Relaxed structures: R3c BiAlO3(11-20) on Pm-3m CsHgF3(110)

2 cells of BiAlO3(11-20) on 3 of CsHgF3(110), with [2-201] along [1-11]; the film is strained by +4.7% and +3.6% in the plane and −1.7% along its normal. The learned potential PET-MAD placed the film on the substrate, for up to three pairs of terminations. DFT then relaxed up to 6 Å on each side of the interface, with the rest of the substrate held and the rest of the film rigid, and the same atoms of each slab alone.

The interface (28 Al, 28 Bi, 21 Cs, 63 F, 21 Hg and 84 O atoms), relaxed in r2SCAN+rVV10:
245
Lattice="4.5725 6.4665 0 -9.145 6.4665 0 0 0 56" pbc="T T F"
F -6.861 4.933 7.569
F -2.289 4.933 7.569
F 2.284 4.933 7.569
Hg -2.285 3.244 8.793
Hg 2.288 3.244 8.793
Hg -2.285 9.711 8.793
F 0.002 2.889 8.882
Cs -4.574 6.312 8.855
Cs -0.002 6.312 8.855
F -4.57 9.356 8.882
F 0.002 9.356 8.882
Cs -4.574 12.778 8.855
F -6.858 8.072 10.204
F -2.285 8.072 10.204
F 2.287 8.072 10.204
F -6.863 4.86 10.588
F -2.291 4.86 10.588
F 2.282 4.86 10.588
F 0.005 0.113 12.043
Cs -4.571 3.266 12.04
Cs 0.002 3.266 12.04
Hg -6.856 6.524 12.048
Hg -2.283 6.524 12.048
Hg 2.289 6.524 12.048
F -4.568 6.579 12.043
F 0.005 6.579 12.043
Cs -4.571 9.732 12.04
F -2.286 1.617 13.658
F -6.859 4.85 13.658
F -2.286 4.85 13.658
F 2.286 4.85 13.658
F -6.859 8.083 13.658
F -2.286 8.083 13.658
Cs 0 0 15.275
F -4.572 3.233 15.275
Hg -2.286 3.233 15.275
F 0 3.233 15.275
Hg 2.286 3.233 15.275
Cs -4.572 6.466 15.275
Cs 0 6.466 15.275
F -4.572 9.7 15.275
Hg -2.286 9.7 15.275
F -2.286 1.617 16.891
F -6.859 4.85 16.891
F -2.286 4.85 16.891
F 2.286 4.85 16.891
F -6.859 8.083 16.891
F -2.286 8.083 16.891
F 0 0 18.508
Cs -4.572 3.233 18.508
Cs 0 3.233 18.508
Hg -6.859 6.466 18.508
F -4.572 6.466 18.508
Hg -2.286 6.467 18.508
F 0 6.466 18.508
Hg 2.286 6.466 18.508
Cs -4.572 9.7 18.508
F -2.286 1.617 20.125
F -6.859 4.85 20.125
F -2.286 4.85 20.125
F 2.286 4.85 20.125
F -6.859 8.083 20.125
F -2.286 8.083 20.125
Cs 0 0 21.741
F -4.572 3.233 21.741
Hg -2.286 3.233 21.741
F 0 3.233 21.741
Hg 2.286 3.233 21.741
Cs -4.572 6.466 21.741
Cs 0 6.466 21.741
F -4.572 9.7 21.741
Hg -2.286 9.7 21.741
F -2.286 1.617 23.358
F -6.859 4.85 23.358
F -2.286 4.85 23.358
F 2.286 4.85 23.358
F -6.859 8.083 23.358
F -2.286 8.083 23.358
F -4.576 6.449 24.671
Cs -4.553 3.287 24.905
Hg -2.264 6.497 24.936
Hg -6.904 6.434 24.951
F 0.225 6.474 24.972
Cs -4.616 9.675 24.988
Cs -0.003 3.229 25.051
Hg 2.289 6.442 25.052
F 4.339 6.476 25.168
F -2.072 4.982 26.532
F -7.066 8.006 26.477
F -2.147 8.146 26.488
F -2.418 11.301 26.559
F 2.195 4.534 27.107
F -2.111 2.126 27.291
Cs -4.591 6.512 27.576
F -4.649 3.442 27.728
F -4.519 9.411 27.813
Cs 0.115 6.577 27.982
Cs 0.004 0.106 28.275
Hg -2.256 9.664 28.295
Hg -2.479 3.648 28.691
Hg -6.746 9.577 28.674
F -0.03 3.233 30.074
F -4.638 6.401 30.233
F -0.518 8.048 30.197
O -6.926 8.267 30.243
F -5.171 11.037 30.209
O -2.362 4.912 30.262
O 2.011 6.375 30.286
O -2.63 9.674 30.356
Bi -2.379 1.718 31.367
Al 3.019 5.387 31.449
O -0.344 0.943 31.454
Al 0.906 2.33 31.453
O -4.964 4.142 31.523
Bi -6.89 5.124 31.529
Al -3.645 5.484 31.454
Al -1.485 8.725 31.494
Bi -0.241 5.193 31.59
Bi -4.742 8.436 31.578
O 1.742 4.093 31.778
O -2.748 7.314 31.761
O -0.603 3.336 32.61
O -5.194 6.566 32.641
O -4.833 11.447 32.725
O -0.224 8.216 32.76
O -2.537 9.873 32.847
O 2.059 6.634 32.872
O -2.787 4.926 32.981
O -7.372 8.171 32.976
O -0.426 5.757 33.859
O -4.998 8.985 33.862
Bi -0.214 0.358 33.96
Bi -4.738 3.583 34.031
Al -1.536 3.914 34.115
Al -6.12 7.173 34.129
Al 0.776 7.221 34.126
Al -3.813 10.454 34.125
Bi 2.096 3.599 34.167
O -7.342 5.739 34.215
Bi -2.46 6.835 34.157
O -2.761 2.51 34.3
O -0.178 3.373 35.329
O -4.766 6.604 35.34
O -0.538 8.122 35.291
O -5.106 11.363 35.28
O -2.439 4.989 35.507
O -7.009 8.222 35.512
O 1.749 6.528 35.566
O -2.816 9.771 35.559
O -0.443 0.886 36.567
O -5.015 4.12 36.567
Al 0.793 2.317 36.735
Bi -0.178 5.182 36.726
Al -3.78 5.551 36.735
Al 3.078 5.552 36.745
Bi -4.75 8.415 36.726
Al -1.495 8.785 36.745
Bi -2.462 1.948 36.754
Bi -7.034 5.181 36.754
O 1.841 4.119 36.906
O -2.732 7.353 36.906
O -0.519 3.286 37.914
O -5.092 6.519 37.914
O -0.187 8.214 37.987
O -4.76 11.447 37.987
O 2.102 6.599 38.123
O -2.471 9.832 38.123
O -2.805 4.902 38.194
O -7.377 8.136 38.194
O -0.443 5.736 39.196
O -5.015 8.969 39.196
Bi -0.178 0.332 39.355
Bi -4.75 3.565 39.355
Bi 2.111 3.565 39.383
Al -1.495 3.935 39.374
Bi -2.462 6.798 39.383
Al -6.068 7.168 39.374
Al 0.793 7.167 39.364
Al -3.78 10.4 39.364
O -2.732 2.503 39.535
O -7.304 5.736 39.535
O -0.519 8.136 40.543
O -5.092 11.369 40.543
O -0.187 3.364 40.616
O -4.76 6.597 40.616
O -2.471 4.982 40.752
O 1.768 6.519 40.823
O -7.044 8.216 40.752
O -2.805 9.752 40.823
O -0.443 0.886 41.826
O -5.015 4.12 41.826
Bi -2.462 1.948 42.012
Al 0.793 2.317 41.993
Bi -7.034 5.181 42.012
Bi -0.178 5.182 41.984
Al -3.78 5.551 41.993
Al 3.078 5.552 42.003
Bi -4.75 8.415 41.984
Al -1.495 8.785 42.003
O 1.841 4.119 42.164
O -2.732 7.353 42.164
O -0.519 3.286 43.172
O -5.092 6.519 43.172
O -0.169 8.242 43.258
O -4.741 11.476 43.258
O 2.124 6.614 43.378
O -2.448 9.848 43.378
O -2.884 4.906 43.48
O -7.457 8.139 43.48
O -0.413 5.705 44.322
O -4.985 8.938 44.322
Bi -0.069 0.327 44.554
Bi 2.176 3.545 44.556
Bi -4.642 3.56 44.554
Bi -2.397 6.778 44.556
Al 0.771 7.134 44.607
Al -3.801 10.368 44.607
Al -1.354 3.896 44.74
Al -5.927 7.13 44.74
O -2.701 2.506 44.869
O -7.273 5.74 44.869
O -0.042 3.194 45.828
O -4.614 6.427 45.828
O -0.536 8.098 45.826
O -5.109 11.332 45.826
O -2.202 5.037 45.993
O -6.775 8.271 45.993
O 1.589 6.45 46.105
O -2.984 9.683 46.105
Al 0.959 2.215 46.953
Al -3.614 5.448 46.953
O 0.063 0.714 47.209
O -4.509 3.947 47.209
Bi 2.313 8.029 47.398
Bi -2.259 11.262 47.398
Al -0.627 8.749 47.494
Al -5.199 11.983 47.494
Bi 0.527 5.324 47.764
Bi -4.045 8.557 47.764
O 1.329 3.407 48.179
O -3.244 6.64 48.179
O 2.492 6.076 48.358
O 0.438 7.791 48.403
O -2.08 9.309 48.358
O -4.135 11.024 48.403

The strained slab of R3c BiAlO3(11-20) alone (28 Al, 28 Bi and 84 O atoms), relaxed in r2SCAN+rVV10:
140
Lattice="4.5725 6.4665 0 -9.145 6.4665 0 0 0 32" pbc="T T F"
O 0.176 2.798 6.995
O -1.902 4.498 6.969
O -4.398 6.028 6.996
O -6.477 7.729 6.968
O 3.725 6.651 7.293
O -0.858 9.882 7.286
Bi -1.766 2.041 7.667
Bi -6.341 5.272 7.669
Bi -0.04 4.794 7.902
Al -2.955 5.516 7.878
Bi -4.614 8.024 7.9
Al -7.527 8.75 7.877
O 2.311 3.939 8.123
O -2.263 7.171 8.125
Al 3.203 5.441 8.422
Al -1.371 8.674 8.421
O -0.701 3.265 9.298
O -5.273 6.497 9.299
O 0.015 8.222 9.404
O -4.558 11.454 9.406
O 2.182 6.459 9.496
O -2.39 9.693 9.496
O -2.839 4.911 9.567
O -7.412 8.146 9.566
O -0.457 5.741 10.546
O -5.029 8.973 10.55
Al 0.899 7.11 10.627
Al -3.674 10.341 10.628
Bi -0.099 0.313 10.816
Bi -4.673 3.546 10.816
Bi 2.173 3.577 10.835
Al -1.52 3.957 10.77
Bi -2.399 6.81 10.835
Al -6.091 7.191 10.77
O -2.715 2.532 11.058
O -7.287 5.766 11.057
O -0.602 8.156 11.932
O -5.174 11.39 11.932
O -0.193 3.404 12.004
O -4.765 6.638 12.004
O -2.492 5.027 12.135
O -7.066 8.26 12.135
O 1.731 6.553 12.213
O -2.842 9.786 12.213
O -0.467 0.911 13.217
O -5.039 4.145 13.217
Bi -2.486 1.973 13.404
Al 0.769 2.343 13.385
Bi -7.058 5.207 13.404
Bi -0.202 5.207 13.376
Al -3.804 5.576 13.385
Al 3.054 5.577 13.395
Bi -4.775 8.44 13.376
Al -1.519 8.81 13.395
O 1.817 4.145 13.556
O -2.756 7.378 13.556
O -0.544 3.311 14.564
O -5.116 6.544 14.564
O -0.211 8.239 14.637
O -4.784 11.472 14.637
O -2.829 4.928 14.844
O 2.078 6.624 14.773
O -7.401 8.161 14.844
O -2.495 9.857 14.773
O -0.467 5.761 15.847
O -5.039 8.995 15.847
Bi -0.202 0.357 16.005
Bi -4.775 3.59 16.005
Bi 2.087 3.59 16.033
Al -1.519 3.96 16.024
Bi -2.486 6.823 16.033
Al -6.092 7.194 16.024
Al 0.769 7.192 16.014
Al -3.804 10.426 16.014
O -2.756 2.528 16.185
O -7.328 5.761 16.185
O -0.543 8.161 17.193
O -5.116 11.394 17.193
O -0.211 3.389 17.267
O -4.784 6.622 17.267
O -2.495 5.008 17.402
O -7.068 8.241 17.402
O 1.744 6.544 17.473
O -2.829 9.777 17.473
O -0.467 0.911 18.476
O -5.039 4.145 18.476
Al 0.769 2.343 18.643
Bi -0.202 5.207 18.634
Al -3.804 5.576 18.643
Bi -4.775 8.44 18.634
Bi -2.486 1.973 18.662
Bi -7.058 5.207 18.662
Al 3.054 5.577 18.653
Al -1.519 8.81 18.653
O 1.817 4.145 18.814
O -2.756 7.378 18.814
O -0.544 3.311 19.822
O -5.116 6.544 19.822
O -0.192 8.268 19.908
O -4.765 11.501 19.908
O 2.1 6.64 20.028
O -2.472 9.873 20.028
O -2.908 4.931 20.13
O -7.481 8.165 20.13
O -0.437 5.73 20.972
O -5.009 8.963 20.972
Bi -0.093 0.352 21.204
Bi -4.666 3.585 21.204
Bi 2.152 3.57 21.206
Bi -2.421 6.804 21.206
Al 0.747 7.16 21.257
Al -3.825 10.393 21.257
Al -1.378 3.922 21.39
Al -5.951 7.155 21.39
O -2.725 2.532 21.52
O -7.297 5.765 21.52
O -0.066 3.219 22.478
O -4.638 6.453 22.478
O -0.56 8.124 22.476
O -5.133 11.357 22.476
O -2.226 5.062 22.644
O -6.799 8.296 22.644
O 1.565 6.475 22.755
O -3.008 9.709 22.755
Al 0.935 2.24 23.604
Al -3.638 5.473 23.604
O 0.039 0.739 23.86
O -4.533 3.973 23.86
Bi 2.289 8.054 24.048
Bi -2.283 11.287 24.048
Al -0.651 8.775 24.145
Al -5.223 12.008 24.145
Bi 0.503 5.349 24.415
Bi -4.069 8.582 24.415
O 1.305 3.432 24.83
O -3.268 6.665 24.83
O 2.468 6.101 25.009
O -2.104 9.335 25.009
O 0.414 7.817 25.053
O -4.159 11.05 25.053

The interface (28 Al, 28 Bi, 21 Cs, 63 F, 21 Hg and 84 O atoms), relaxed in r2SCAN+rVV10:
245
Lattice="4.5725 6.4665 0 -9.145 6.4665 0 0 0 56" pbc="T T F"
F -6.861 4.933 7.463
F -2.289 4.933 7.463
F 2.284 4.933 7.463
Hg -2.285 3.244 8.686
Hg 2.288 3.244 8.686
Cs -4.574 6.312 8.748
Cs -0.002 6.312 8.748
Hg -2.285 9.711 8.686
Cs -4.574 12.778 8.748
F 0.002 2.889 8.775
F -4.57 9.356 8.775
F 0.002 9.356 8.775
F -6.858 8.072 10.097
F -2.285 8.072 10.097
F 2.287 8.072 10.097
F -6.863 4.86 10.481
F -2.291 4.86 10.481
F 2.282 4.86 10.481
F 0.005 0.113 11.936
Cs -4.571 3.266 11.934
Cs 0.002 3.266 11.934
Hg -6.856 6.524 11.942
Hg -2.283 6.524 11.942
Hg 2.289 6.524 11.942
F -4.568 6.579 11.936
F 0.005 6.579 11.936
Cs -4.571 9.732 11.934
F -2.286 1.617 13.552
F -6.859 4.85 13.552
F -2.286 4.85 13.552
F 2.286 4.85 13.552
F -6.859 8.083 13.552
F -2.286 8.083 13.552
Cs 0 0 15.168
F -4.572 3.233 15.168
Hg -2.286 3.233 15.168
F 0 3.233 15.168
Hg 2.286 3.233 15.168
Cs -4.572 6.466 15.168
Cs 0 6.466 15.168
F -4.572 9.7 15.168
Hg -2.286 9.7 15.168
F -2.286 1.617 16.785
F -6.859 4.85 16.785
F -2.286 4.85 16.785
F 2.286 4.85 16.785
F -6.859 8.083 16.785
F -2.286 8.083 16.785
F 0 0 18.401
Cs -4.572 3.233 18.401
Cs 0 3.233 18.401
Hg -6.859 6.466 18.401
F -4.572 6.466 18.401
Hg -2.286 6.467 18.401
F 0 6.466 18.401
Hg 2.286 6.466 18.401
Cs -4.572 9.7 18.401
F -2.286 1.617 20.018
F -6.859 4.85 20.018
F -2.286 4.85 20.018
F 2.286 4.85 20.018
F -6.859 8.083 20.018
F -2.286 8.083 20.018
Cs 0 0 21.635
F -4.572 3.233 21.635
Hg -2.286 3.233 21.635
F 0 3.233 21.635
Hg 2.286 3.233 21.635
Cs -4.572 6.466 21.635
Cs 0 6.466 21.635
F -4.572 9.7 21.635
Hg -2.286 9.7 21.635
F -2.286 1.617 23.251
F -6.859 4.85 23.251
F -2.286 4.85 23.251
F 2.286 4.85 23.251
F -6.859 8.083 23.251
F -2.286 8.083 23.251
F -0.022 6.397 24.656
Cs -4.576 9.595 24.654
Cs 0.056 3.138 24.776
F -4.648 6.263 24.849
Hg -6.874 6.396 24.91
Hg -2.32 6.381 24.864
Hg 2.288 6.429 24.875
Cs -0.018 9.582 24.934
F -4.525 12.777 24.855
F -2.064 4.424 26.397
F -2.404 7.933 26.393
F -7.021 8.08 26.424
F 2.065 4.747 26.466
F 2.381 7.994 26.478
F -2.041 11.037 26.794
F -4.612 10.181 27.342
Cs -0.024 6.428 27.669
Cs -4.929 6.744 27.936
Cs 0 0.115 27.959
Hg -2.138 3.472 28.25
Hg -6.565 9.874 28.232
Hg -2.546 9.71 28.372
F -0.063 9.341 28.503
F 0.454 2.953 28.765
F -2.622 5.712 28.95
O -2.438 2.677 30.113
F 1.414 5.603 30.092
O -7.112 7.172 30.14
O -3.129 8.729 30.074
F -5.72 5.001 30.209
O -0.721 7.148 30.316
O -5.689 9.672 30.312
Bi -0.016 9.136 30.751
Bi -2.662 6.69 31.038
Bi 1.541 2.521 31.073
O -0.848 4.662 31.38
Al -6.742 5.907 31.386
Al -4.197 9.604 31.386
Al 0.275 6.027 31.489
O -3.496 11.225 31.599
Al -1.772 3.252 31.683
Bi 3.214 6.357 31.729
O 1.276 7.574 31.884
O -3.322 8.413 32.54
O -0.814 2.041 32.569
O -3.167 3.86 32.639
O 1.601 5.196 32.619
O -7.495 7.362 32.628
O -5.531 5.637 32.766
O -1.106 6.811 32.826
O -5.419 10 32.907
O 3.94 6.191 33.775
Al -4.467 4.587 33.882
Al -2.198 7.907 33.913
O -0.799 9.326 33.887
Al 0.273 1.402 34.023
Bi -5.794 7.561 34.032
Bi -3.699 11 34.042
Al 2.372 4.344 34.069
Bi -1.357 4.925 34.19
Bi 0.964 8.03 34.179
O 1.4 2.86 34.316
O -3.171 6.12 34.266
O -3.066 3.576 35.231
O -7.58 6.783 35.176
O 1.523 5.515 35.301
O -3.09 8.787 35.284
O -0.818 7.015 35.373
O -5.38 10.441 35.439
O -0.783 1.954 35.483
O -5.345 5.229 35.467
O -0.767 4.475 36.499
O -5.34 7.709 36.499
Al -2.115 2.883 36.676
Bi 0.907 2.926 36.685
Al -6.687 6.116 36.676
Al 0.17 6.117 36.666
Bi -3.666 6.159 36.685
Bi 3.194 6.157 36.657
Al -4.402 9.35 36.666
Bi -1.378 9.39 36.657
O 1.52 7.706 36.837
O -3.053 10.939 36.837
O 1.521 5.203 37.845
O -3.052 8.436 37.845
O -3.089 3.925 37.919
O -7.662 7.159 37.919
O -0.802 2.312 38.054
O -5.375 5.545 38.054
O -0.766 6.82 38.125
O -5.339 10.054 38.125
O 3.805 6.092 39.128
O -0.767 9.325 39.128
Al 0.17 1.267 39.295
Al -4.403 4.5 39.295
Bi -1.378 4.54 39.286
Al 2.458 4.499 39.305
Al -2.115 7.733 39.305
Bi -5.951 7.773 39.286
Bi 0.907 7.776 39.314
Bi -3.666 11.009 39.314
O 1.52 2.856 39.466
O -3.053 6.089 39.466
O -3.052 3.586 40.474
O 1.483 5.542 40.548
O -7.625 6.819 40.474
O -3.089 8.775 40.548
O -0.802 7.162 40.683
O -5.375 10.395 40.683
O -0.766 1.97 40.754
O -5.339 5.204 40.754
O -0.767 4.475 41.757
O -5.34 7.709 41.757
Al -2.115 2.883 41.934
Bi 0.907 2.926 41.943
Al -6.687 6.116 41.934
Al 0.17 6.117 41.925
Bi -3.666 6.159 41.943
Bi 3.194 6.157 41.916
Al -4.402 9.35 41.925
Bi -1.378 9.39 41.916
O 1.52 7.706 42.096
O -3.053 10.939 42.096
O 1.521 5.203 43.103
O -3.052 8.436 43.103
O -3.08 3.818 43.202
O -7.653 7.052 43.202
O -0.769 2.325 43.329
O -5.342 5.558 43.329
O -0.771 6.808 43.386
O -5.343 10.041 43.386
O 3.79 6.199 44.24
O -0.783 9.433 44.24
Bi 0.937 8.056 44.376
Bi -3.635 11.29 44.376
Bi -1.321 4.652 44.48
Bi -5.894 7.885 44.48
Al 2.402 4.512 44.592
Al -2.17 7.745 44.592
Al 0.14 1.365 44.673
O 1.532 2.821 44.732
Al -4.433 4.598 44.673
O -3.041 6.054 44.732
O -3.18 3.488 45.802
O -7.752 6.721 45.802
O -0.73 7.52 45.83
O -5.303 10.753 45.83
O 1.552 5.506 45.984
O -3.021 8.739 45.984
O -0.925 1.742 46.176
O -5.498 4.976 46.176
O -0.952 4.982 46.651
O -5.525 8.215 46.651
Al 0.088 6.431 47.032
Al -4.484 9.664 47.032
Al -2.262 2.58 47.09
Al -6.834 5.813 47.09
Bi 3.231 6.091 47.182
Bi -1.341 9.325 47.182
O 1.476 7.516 47.52
O -3.096 10.749 47.52
Bi -2.619 5.524 47.873
Bi -7.192 8.758 47.873
O -1.063 6.855 48.383
O -5.636 10.088 48.383
O -2.242 3.586 48.508
O -6.814 6.819 48.508

The strained slab of R3c BiAlO3(11-20) alone (28 Al, 28 Bi and 84 O atoms), relaxed in r2SCAN+rVV10:
140
Lattice="4.5725 6.4665 0 -9.145 6.4665 0 0 0 32" pbc="T T F"
O -1.661 2.454 6.809
O -4.065 4.027 6.948
O -6.011 5.965 6.9
O 0.656 1.013 7.01
Bi 0.095 3.244 7.435
O -5.75 8.654 7.418
O -1.13 5.272 7.542
Al -6.828 7.329 7.61
Al -3.055 2.798 7.745
Bi -1.609 10.591 7.723
Bi 3.77 6.27 7.937
O -3.959 11.068 7.869
Bi -3.381 5.79 7.983
O 0.822 7.745 8.111
Al -0.025 6.286 8.449
Al -4.679 9.513 8.412
O -3.021 3.945 9.264
O 1.097 5.181 9.274
O -7.407 7.331 9.332
O -3.432 8.572 9.261
O -0.575 2.574 9.36
O -5.303 5.271 9.356
O -1.092 6.909 9.702
O -5.617 10.248 9.722
O 3.993 6.38 10.156
Al 0.267 1.517 10.573
Al 2.089 4.453 10.569
Al -2.381 7.873 10.575
Bi -1.405 4.514 10.737
O -0.822 9.352 10.695
Al -4.454 4.505 10.775
Bi -5.908 7.711 10.787
Bi -3.77 11.164 10.85
O -3.2 6.081 10.889
Bi 0.73 7.857 10.857
O 1.542 2.803 11.098
O -3.078 3.567 11.903
O -7.62 6.74 11.902
O 1.534 5.529 11.956
O -3.124 8.771 12.005
O -0.761 2.026 12.124
O -5.366 5.245 12.203
O -0.766 7.141 12.229
O -5.282 10.537 12.23
O -0.755 4.46 13.212
O -5.327 7.694 13.212
Al -2.102 2.868 13.389
Bi 0.919 2.911 13.398
Al -6.675 6.101 13.389
Bi -3.653 6.144 13.398
Al 0.183 6.102 13.38
Bi 3.207 6.142 13.371
Al -4.39 9.336 13.38
Bi -1.366 9.375 13.371
O 1.532 7.691 13.551
O -3.04 10.924 13.551
O -3.077 3.911 14.632
O 1.533 5.188 14.559
O -7.649 7.144 14.632
O -3.039 8.421 14.559
O -0.789 2.297 14.768
O -5.362 5.53 14.768
O -0.754 6.805 14.839
O -5.326 10.039 14.839
O 3.818 6.077 15.841
O -0.755 9.31 15.841
Al 0.183 1.252 16.009
Al -4.39 4.486 16.009
Bi -1.366 4.525 16
Al 2.471 4.485 16.019
Al -2.102 7.718 16.019
Bi -5.938 7.758 16
Bi 0.919 7.761 16.028
Bi -3.653 10.994 16.028
O 1.532 2.841 16.18
O -3.04 6.074 16.18
O -3.039 3.571 17.188
O -7.612 6.804 17.188
O 1.496 5.527 17.261
O -3.077 8.761 17.261
O -0.789 7.147 17.397
O -5.362 10.38 17.397
O -0.754 1.956 17.468
O -5.326 5.189 17.468
O -0.755 4.46 18.47
O -5.327 7.694 18.47
Al -2.102 2.868 18.648
Al -6.675 6.101 18.648
Al 0.183 6.102 18.638
Bi 3.207 6.142 18.629
Al -4.39 9.336 18.638
Bi -1.366 9.375 18.629
Bi 0.919 2.911 18.657
Bi -3.653 6.144 18.657
O 1.532 7.691 18.809
O -3.04 10.924 18.809
O 1.533 5.188 19.817
O -3.039 8.421 19.817
O -3.068 3.804 19.915
O -7.64 7.037 19.915
O -0.757 2.31 20.043
O -5.329 5.544 20.043
O -0.758 6.793 20.1
O -5.331 10.026 20.1
O 3.802 6.185 20.953
O -0.77 9.418 20.953
Bi 0.95 8.042 21.09
Bi -3.623 11.275 21.09
Bi -1.308 4.637 21.193
Bi -5.881 7.87 21.193
Al 2.415 4.497 21.306
Al -2.158 7.73 21.306
Al 0.152 1.35 21.386
O 1.544 2.806 21.446
Al -4.42 4.583 21.386
O -3.028 6.039 21.446
O -3.167 3.473 22.516
O -7.74 6.707 22.516
O -0.717 7.505 22.543
O -5.29 10.738 22.543
O 1.564 5.491 22.698
O -3.008 8.724 22.698
O -0.912 1.727 22.89
O -5.485 4.961 22.89
O -0.94 4.967 23.365
O -5.512 8.2 23.365
Al 0.101 6.416 23.745
Al -4.471 9.65 23.745
Al -2.249 2.565 23.804
Al -6.822 5.798 23.804
Bi 3.244 6.077 23.895
Bi -1.328 9.31 23.895
O 1.489 7.501 24.234
O -3.084 10.734 24.234
Bi -2.607 5.51 24.587
Bi -7.179 8.743 24.587
O -1.051 6.84 25.096
O -5.623 10.073 25.096
O -2.229 3.571 25.221
O -6.802 6.804 25.221
